Relaxed structures from a DFT study of self-trapped holes (a peroxide at charge +2) in amorphous In-Ga-Zn oxide (In:Ga:Zn = 2:1:3)

They can include metastable forms and reference structures, such as a clean host or a free molecule. Learned potentials proposed many of the starting structures, and made any amorphous part.

A periodic cell (Ga12In24O90Zn36, charge +2), relaxed in r2SCAN:
162
Lattice="12.5641 0 0 0 12.5641 0 0 0 12.5641" pbc="T T T"
O 1.968 9.972 0.006
In 9.796 1.654 0.119
Zn 5.537 7.14 0.189
O 2.742 2.003 0.311
O 3.716 4.889 0.426
O 0.879 6.93 0.435
O 10.355 5.672 0.505
Zn 4.17 9.833 0.496
In 0.278 8.903 0.727
O 5.752 2.261 0.768
O 6.574 5.593 0.778
Zn 2.673 6.423 0.848
O 3.93 11.913 0.799
O 0.621 0.313 0.922
Ga 0.893 2.162 0.935
O 3.934 7.944 0.957
O 8.646 3.173 1.123
Zn 1.973 11.557 1.145
O 11.515 2.524 1.169
O 7.046 8.294 1.378
In 5.243 4.163 1.638
O 9.944 0.179 1.67
O 11.681 10.433 1.736
Zn 8.912 11.086 1.774
O 7.02 11.735 1.825
Ga 11.737 12.281 1.83
Zn 6.59 1.114 2.011
Ga 10.517 6.126 2.278
O 11.331 7.832 2.338
Zn 6.554 9.871 2.397
O 1.528 8.811 2.721
O 4.615 9.98 2.719
Zn 4.158 11.958 2.725
O 1.153 2.689 2.825
O 2.403 6.09 2.844
In 7.143 6.682 2.819
Zn 11.787 3.389 2.881
O 8.914 5.592 2.913
Ga 8.446 3.586 2.956
O 5.118 6.367 3.09
In 3.709 7.901 3.079
O 2.207 11.825 3.13
O 6.713 4.167 3.238
O 11.915 5.29 3.156
In 0.597 6.971 3.217
Ga 10.928 9.433 3.167
O 7.915 1.64 3.327
O 9.184 9.921 3.337
Zn 2.248 4.253 3.39
Zn 9.896 1.162 3.516
O 4.081 3.549 3.477
O 11.847 0.286 3.624
O 5.294 0.619 3.654
O 10.095 3.109 3.859
In 1.198 0.896 4.18
Zn 5.324 4.91 4.413
In 1.598 10.109 4.357
Ga 4.553 2.085 4.512
O 6.795 10.522 4.51
In 7.322 12.553 4.499
O 11.917 10.06 4.629
O 7.118 7.84 4.678
Zn 4.859 10.214 4.68
Ga 8.348 9.216 4.928
O 3.359 8.911 4.966
O 9.414 12.554 5.028
O 9.907 7.95 5.103
Zn 11.155 11.783 5.246
O 2.918 1.57 5.312
O 0.298 7.406 5.251
O 1.678 4.888 5.386
O 0.045 2.353 5.685
Zn 10.802 3.292 5.71
O 7.897 5.373 5.694
O 1.4 11.679 5.724
O 5.765 2.583 5.793
Ga 0.163 5.771 6.007
Ga 9.39 6.407 5.972
Zn 11.541 8.621 5.993
Zn 1.817 3.046 6.127
O 5.003 5.655 6.077
O 10.926 5.29 6.346
In 7.533 3.537 6.413
O 4.451 11.076 6.402
O 7.186 0.135 6.597
Zn 3.23 5.466 6.619
In 6.506 6.959 6.616
O 8.453 10.025 6.637
Zn 2.999 12.553 6.691
O 9.369 2.641 6.809
Zn 9.177 0.665 6.893
In 6.534 10.755 7.108
In 3.698 9.165 7.176
O 11.323 12.493 7.191
O 1.608 9.206 7.312
Zn 5.967 1.361 7.371
O 8.519 7.291 7.425
Zn 12.445 1.611 7.505
O 5.744 8.759 7.524
O 2.768 3.784 7.635
In 0.437 11.031 7.556
O 11.426 9.488 7.684
O 0.475 6.078 7.863
O 3.218 7.019 7.927
O 1.397 0.438 8.026
O 4.297 0.728 8.052
Ga 1.469 7.609 8.246
O 6.963 2.789 8.309
In 9.346 9.173 8.345
O 12.132 3.335 8.635
O 6.218 5.935 8.739
In 11.112 5.472 8.759
O 9.122 0.825 8.911
Zn 1.315 4.256 8.908
O 9.143 4.848 8.94
In 3.673 2.413 8.987
Zn 10.777 12.288 9.1
O 6.404 11.294 9.185
O 3.834 9.991 9.252
In 8.981 2.831 9.369
O 10.445 7.524 9.366
Zn 6.322 4.153 9.505
In 8.111 6.651 9.45
In 4.181 6.105 9.648
Zn 4.57 11.995 9.572
Zn 11.901 9.006 9.708
O 0.386 10.827 9.672
O 9.663 10.826 9.695
O 7.772 8.709 9.904
In 5.752 9.237 9.942
Zn 8.05 12.079 9.898
Zn 1.283 0.382 9.977
O 1.171 8.136 9.985
O 1.902 2.394 10.057
O 4.48 3.987 10.102
O 2.223 5.397 10.265
O 11.845 0.637 10.528
Zn 12.195 2.68 10.516
In 2.155 10.069 10.499
O 11.782 5.578 10.742
O 2.884 12.159 10.744
O 4.992 1.213 10.835
O 5.019 7.484 10.892
O 7.426 3.45 10.994
O 10.278 2.994 11.116
Zn 0.873 6.511 11.126
Zn 10.556 7.056 11.445
O 8.53 6.723 11.519
Zn 10.358 10.595 11.54
In 2.736 3.732 11.606
O 11.026 0.052 11.658
O 7.785 0.584 11.684
Ga 6.498 1.965 11.666
O 11.389 8.902 11.696
O 5.688 10.155 11.866
Ga 3.701 0.66 12.096
O 0.667 3.489 12.134
Zn 7.986 8.562 12.139
Zn 11.514 4.326 12.394
Zn 6.992 11.43 12.4
In 8.34 4.856 12.495
O 8.727 10.32 12.543

A periodic cell (Ga12In24O90Zn36, charge +2), relaxed in HSE06:
162
Lattice="12.5641 0 0 0 12.5641 0 0 0 12.5641" pbc="T T T"
In 9.823 1.665 0.128
Zn 5.524 7.142 0.203
O 2.733 1.995 0.294
O 0.888 6.948 0.426
O 3.692 4.858 0.457
O 10.344 5.67 0.492
Zn 4.168 9.835 0.503
In 0.279 8.903 0.719
O 5.771 2.259 0.775
O 6.558 5.583 0.773
O 3.915 11.915 0.795
O 0.611 0.318 0.93
Ga 0.892 2.164 0.933
Zn 2.672 6.418 0.871
O 3.925 7.947 0.975
O 8.654 3.176 1.113
Zn 1.964 11.562 1.139
O 11.521 2.532 1.164
O 7.04 8.285 1.387
In 5.25 4.146 1.628
O 9.956 0.187 1.668
O 11.689 10.435 1.735
Zn 8.923 11.089 1.773
O 7.029 11.724 1.827
Ga 11.741 12.281 1.847
Zn 6.593 1.102 2.023
Ga 10.515 6.132 2.259
O 11.329 7.834 2.342
Zn 6.554 9.868 2.416
O 1.513 8.815 2.73
O 4.615 9.986 2.732
Zn 4.15 11.96 2.719
O 1.158 2.69 2.821
In 7.14 6.687 2.823
Zn 11.792 3.399 2.873
Ga 8.444 3.59 2.943
O 8.905 5.602 2.878
O 2.391 6.11 2.862
O 11.916 5.303 3.126
O 5.122 6.402 3.106
In 3.699 7.912 3.086
O 2.199 11.834 3.133
O 6.714 4.175 3.221
In 0.586 6.982 3.229
Ga 10.934 9.437 3.163
O 7.908 1.636 3.34
O 9.192 9.915 3.34
Zn 2.258 4.261 3.381
Zn 9.885 1.165 3.521
O 4.091 3.551 3.477
O 11.856 0.292 3.631
O 5.291 0.615 3.659
O 10.092 3.115 3.84
In 1.202 0.902 4.175
In 1.598 10.122 4.346
Zn 5.318 4.927 4.397
Ga 4.562 2.088 4.51
O 6.803 10.526 4.515
In 7.321 12.552 4.51
O 11.917 10.063 4.624
O 7.133 7.837 4.678
Zn 4.869 10.202 4.696
Ga 8.356 9.213 4.934
O 3.348 8.924 4.961
O 9.409 12.55 5.027
O 9.904 7.951 5.129
Zn 11.16 11.795 5.249
O 2.919 1.573 5.297
O 0.289 7.4 5.253
O 1.681 4.897 5.396
O 0.047 2.359 5.682
Zn 10.793 3.307 5.697
O 7.907 5.371 5.699
O 1.398 11.668 5.722
O 5.78 2.581 5.784
Ga 0.171 5.777 6.024
Ga 9.389 6.409 5.989
Zn 11.544 8.631 5.992
Zn 1.821 3.054 6.111
O 5.024 5.646 6.082
In 7.527 3.55 6.419
O 10.932 5.299 6.352
O 4.454 11.069 6.416
O 7.176 0.118 6.596
Zn 3.249 5.46 6.632
In 6.51 6.963 6.606
O 8.439 10.005 6.652
Zn 3.002 12.558 6.689
O 9.351 2.648 6.771
Zn 9.16 0.686 6.882
In 6.533 10.743 7.117
In 3.698 9.171 7.181
O 11.339 12.486 7.192
O 1.622 9.202 7.327
Zn 5.974 1.367 7.366
O 8.505 7.28 7.434
Zn 12.455 1.608 7.492
O 5.731 8.752 7.492
O 2.762 3.777 7.636
In 0.448 11.028 7.553
O 11.428 9.495 7.691
O 0.473 6.088 7.873
O 3.226 7.008 7.943
O 1.406 0.434 8.015
O 4.303 0.75 8.059
O 6.972 2.8 8.304
Ga 1.485 7.606 8.254
In 9.342 9.162 8.349
O 12.143 3.342 8.636
In 11.113 5.468 8.766
O 6.219 5.927 8.762
O 9.114 0.846 8.902
Zn 1.321 4.266 8.913
In 3.648 2.413 8.986
O 9.156 4.843 8.958
Zn 10.755 12.287 9.079
O 6.402 11.281 9.181
O 3.843 9.972 9.264
In 8.967 2.837 9.395
In 8.104 6.643 9.449
O 10.439 7.52 9.354
Zn 6.308 4.138 9.514
Zn 4.577 12 9.568
In 4.189 6.101 9.658
Zn 11.909 9.008 9.699
O 0.42 10.832 9.658
O 9.655 10.823 9.686
O 7.759 8.696 9.889
Zn 8.047 12.089 9.886
Zn 1.282 0.354 9.964
O 1.175 8.142 9.981
In 5.75 9.231 9.957
O 1.902 2.386 10.063
O 4.463 3.977 10.095
O 2.236 5.396 10.277
O 11.822 0.62 10.522
Zn 12.202 2.663 10.506
In 2.163 10.064 10.495
O 11.786 5.589 10.734
O 2.89 12.149 10.738
O 4.996 1.206 10.851
O 5.016 7.478 10.895
O 7.425 3.441 11.002
O 10.284 2.98 11.114
Zn 0.879 6.517 11.121
Zn 10.551 7.056 11.429
O 8.522 6.716 11.513
Zn 10.351 10.594 11.531
O 11.033 0.067 11.632
In 2.728 3.728 11.608
O 7.777 0.569 11.674
Ga 6.503 1.952 11.675
O 11.395 8.907 11.689
O 5.69 10.143 11.87
Ga 3.693 0.655 12.086
O 0.665 3.483 12.128
Zn 7.984 8.553 12.153
Zn 11.507 4.328 12.37
Zn 6.998 11.416 12.409
In 8.327 4.865 12.508
O 8.732 10.309 12.548
O 1.956 9.976 12.559

A periodic cell (Ga12In24O90Zn36, charge +1, net moment 1 μB), relaxed in HSE06:
162
Lattice="12.5641 0 0 0 12.5641 0 0 0 12.5641" pbc="T T T"
O 8.631 10.25 0.056
In 9.786 1.655 0.177
Zn 5.507 7.128 0.233
O 2.697 1.975 0.288
O 3.679 4.821 0.491
O 10.291 5.602 0.522
O 0.9 6.942 0.467
Zn 4.108 9.826 0.485
In 0.314 8.913 0.728
O 0.469 0.299 0.79
O 5.768 2.258 0.803
O 6.548 5.564 0.791
O 3.9 11.931 0.762
Ga 0.851 2.145 0.892
Zn 2.675 6.385 0.896
O 3.9 7.933 0.983
Zn 1.926 11.642 1.065
O 11.504 2.56 1.153
O 8.63 3.16 1.162
O 6.986 8.251 1.432
In 5.242 4.141 1.667
O 11.646 10.415 1.722
O 9.915 0.218 1.769
Zn 8.89 11.122 1.801
O 6.997 11.74 1.851
Ga 11.698 12.256 1.868
Zn 6.583 1.117 2.074
Ga 10.499 6.087 2.276
O 11.302 7.79 2.314
Zn 6.534 9.867 2.417
O 1.511 8.792 2.687
O 4.592 9.991 2.718
Zn 4.13 11.968 2.688
O 1.139 2.646 2.817
Zn 11.784 3.35 2.903
O 8.905 5.583 2.948
O 2.396 6.075 2.888
In 7.127 6.653 2.856
Ga 8.446 3.585 2.993
O 2.168 11.851 3.046
O 11.929 5.26 3.08
O 5.101 6.369 3.098
In 3.698 7.894 3.096
Ga 10.88 9.382 3.126
In 0.578 6.948 3.172
O 6.713 4.193 3.254
O 9.141 9.87 3.308
O 7.878 1.665 3.412
Zn 2.238 4.219 3.416
O 4.091 3.535 3.513
O 11.87 0.305 3.617
Zn 9.876 1.173 3.585
O 5.275 0.591 3.683
O 10.103 3.107 3.913
In 1.21 0.86 4.229
In 1.568 10.111 4.276
Zn 5.313 4.917 4.433
Ga 4.57 2.071 4.546
O 6.788 10.509 4.522
In 7.335 12.533 4.546
O 11.889 10.006 4.552
O 7.114 7.806 4.7
Zn 4.854 10.206 4.678
O 3.336 8.931 4.948
Ga 8.342 9.182 4.924
O 9.405 12.497 5.004
O 9.886 7.918 5.072
O 0.302 7.39 5.186
Zn 11.185 11.743 5.195
O 2.93 1.568 5.322
O 1.649 4.86 5.418
O 1.344 11.639 5.614
O 7.909 5.33 5.741
O 0.066 2.275 5.832
O 5.822 2.551 5.8
Zn 10.86 3.276 5.802
Zn 11.537 8.592 5.932
Ga 0.167 5.802 6.031
Ga 9.399 6.38 5.964
O 4.999 5.711 6.072
Zn 1.811 3.029 6.211
O 10.937 5.291 6.295
In 7.604 3.476 6.409
O 4.479 11.077 6.406
O 7.258 0.077 6.637
Zn 3.219 5.526 6.598
O 8.444 9.983 6.631
In 6.531 6.947 6.65
Zn 3.064 12.514 6.66
O 9.406 2.569 6.854
Zn 9.326 0.537 6.958
In 6.551 10.722 7.127
O 11.295 12.323 7.085
In 3.706 9.193 7.183
O 1.644 9.262 7.345
Zn 6.077 1.328 7.387
O 8.553 7.278 7.418
O 5.731 8.761 7.502
Zn 12.44 1.36 7.566
O 2.869 3.845 7.611
In 0.383 10.995 7.551
O 11.436 9.373 7.656
O 0.45 6.238 7.839
O 1.586 0.214 7.889
O 3.23 7.058 7.948
O 4.383 0.801 8.062
O 6.996 2.818 8.324
Ga 1.488 7.678 8.27
In 9.374 9.18 8.325
O 12.197 3.712 8.64
O 6.269 5.989 8.741
In 11.152 5.538 8.829
In 3.916 2.563 8.928
Zn 1.432 4.312 8.917
O 9.176 0.79 8.975
O 9.179 4.846 9.02
O 6.398 11.284 9.192
O 3.824 10.009 9.279
In 9.028 2.805 9.356
O 10.403 7.529 9.417
O 12.202 1.085 9.528
Zn 6.445 4.227 9.532
In 8.169 6.685 9.459
Zn 4.56 12.022 9.53
Zn 10.883 12.301 9.548
In 4.227 6.153 9.644
Zn 11.876 8.971 9.735
O 0.236 10.784 9.683
O 9.666 10.772 9.73
Zn 1.495 0.633 9.786
O 7.749 8.716 9.87
Zn 8.065 12.051 9.883
O 2.156 2.522 9.96
O 1.183 8.178 10.01
In 5.741 9.254 9.973
O 4.598 4.091 10.128
O 2.291 5.452 10.306
Zn 12.148 2.781 10.387
In 2.075 10.178 10.445
O 2.877 12.207 10.705
O 11.786 5.654 10.834
O 5.022 1.244 10.858
O 5.053 7.491 10.918
O 7.459 3.434 11.031
O 10.277 2.923 11.133
Zn 0.904 6.546 11.142
O 8.491 6.722 11.549
Zn 10.526 7.03 11.528
In 2.748 3.735 11.599
Zn 10.247 10.396 11.614
O 7.775 0.555 11.715
Ga 6.523 1.961 11.703
O 10.647 12.38 11.717
O 11.384 8.833 11.758
O 5.67 10.131 11.899
O 0.66 3.432 12.044
Ga 3.707 0.682 12.063
Zn 7.899 8.51 12.198
Zn 11.51 4.301 12.375
Zn 6.954 11.426 12.432
In 8.306 4.839 12.517
O 1.951 10.016 12.526
